Relaxed structures from a DFT study of a free-standing (100) film of 4 cation layers cut from α-PbO2-type (Pbcn) GeO2; indexed on a 4.3 × 5.3 × 4.8 Å cell, bare

They can include metastable forms, forms that only their symmetry keeps from distorting, and reference structures, such as a clean host or a free molecule. Many lattices were held, and may come from another functional. Learned potentials proposed many of the starting structures, and made any amorphous part.

A film (8 Ge and 16 O atoms), relaxed in r2SCAN+rVV10:
24
Lattice="4.773 0 0 0 5.3237 0 0 0 22.5" pbc="T T F"
O 0.284 0.499 7.018
O 2.671 4.805 7.019
Ge 3.636 0.604 8.06
Ge 1.249 4.701 8.06
O 2.028 0.698 9.078
O 4.361 2.024 9.128
O 1.975 3.283 9.129
O 4.415 4.61 9.079
Ge 1.148 1.876 10.179
Ge 3.535 3.432 10.179
O 2.725 2.058 11.196
O 0.338 3.25 11.197
O 0.338 0.589 11.303
O 2.725 4.72 11.304
Ge 3.535 0.77 12.321
Ge 1.148 4.538 12.321
O 1.975 0.622 13.371
O 4.415 1.949 13.421
O 2.028 3.36 13.422
O 4.361 4.687 13.371
Ge 1.25 2.041 14.44
Ge 3.636 3.268 14.44
O 2.671 2.146 15.482
O 0.284 3.163 15.481
